Relaxed structures: Im-3m Li(111) on Pm-3m SmRh(111)

1 cell of Li(111) on 1 of SmRh(111), with [1-10] along [10-1]; the film is strained by −0.2% and −0.2% in the plane and +0.2% along its normal. The learned potential PET-MAD placed the film on the substrate, for up to three pairs of terminations. DFT then relaxed up to 6 Å on each side of the interface, with the rest of the substrate held and the rest of the film rigid, and the same atoms of each slab alone.

The interface (Li12Rh6Sm6), relaxed in r2SCAN+rVV10:
24
Lattice="4.9047 0 0 -2.4524 4.2476 0 0 0 35.84" pbc="T T F"
Sm 0 0.001 6.842
Rh -0.004 2.829 7.845
Sm 2.453 1.415 8.732
Rh 2.451 4.246 9.607
Sm 0.001 2.831 10.658
Rh 2.452 1.416 11.572
Sm 4.901 0.004 12.634
Rh -0.005 2.836 13.64
Sm 2.445 1.423 14.608
Rh -0.005 0.008 15.516
Sm 0.001 2.839 16.624
Rh 2.488 1.422 17.391
Li 0.085 0.128 18.155
Li 0.232 3.314 19.514
Li 2.698 1.833 19.884
Li 0.326 0.512 21.195
Li 0.37 3.366 22.329
Li 2.849 1.963 23.072
Li 0.424 0.551 24.299
Li 0.429 3.386 25.172
Li 2.883 1.974 26.304
Li 0.429 0.557 27.331
Li 0.431 3.396 27.991
Li 2.884 1.98 29.335

The strained slab of Im-3m Li(111) alone (Li12), relaxed in r2SCAN+rVV10:
12
Lattice="4.9047 0 0 -2.4524 4.2476 0 0 0 25.6" pbc="T T F"
Li 0.391 0.572 7.193
Li 0.396 3.402 8.441
Li 2.851 1.987 9.134
Li 0.402 0.574 10.246
Li 0.413 3.407 11.324
Li 2.871 1.996 12.233
Li 0.428 0.585 13.328
Li 0.434 3.42 14.201
Li 2.887 2.008 15.333
Li 0.433 0.591 16.36
Li 0.436 3.429 17.02
Li 2.889 2.014 18.364

The interface (Li12Rh6Sm6), relaxed in r2SCAN+rVV10:
24
Lattice="4.9047 0 0 -2.4524 4.2476 0 0 0 35.84" pbc="T T F"
Rh -0.003 2.824 6.815
Sm 2.451 1.412 7.29
Rh 0.001 0.001 8.321
Sm -0.001 2.83 9.353
Rh 2.449 1.415 10.255
Sm 0 0 11.201
Rh -0.011 2.84 12.318
Sm 2.433 1.43 13.226
Rh 4.878 0.02 14.257
Sm -0.025 2.852 15.2
Rh 2.427 1.438 16.245
Sm 4.884 0.02 17.108
Li -0.016 2.852 18.568
Li 2.441 1.436 19.02
Li -0.004 0.033 20.456
Li 0.004 2.868 21.335
Li 2.464 1.452 22.092
Li 0.016 0.041 23.34
Li 0.018 2.875 24.281
Li 2.476 1.462 25.154
Li 0.025 0.05 26.286
Li 0.023 2.881 27.313
Li 2.478 1.472 27.972
Li 0.027 0.056 29.316
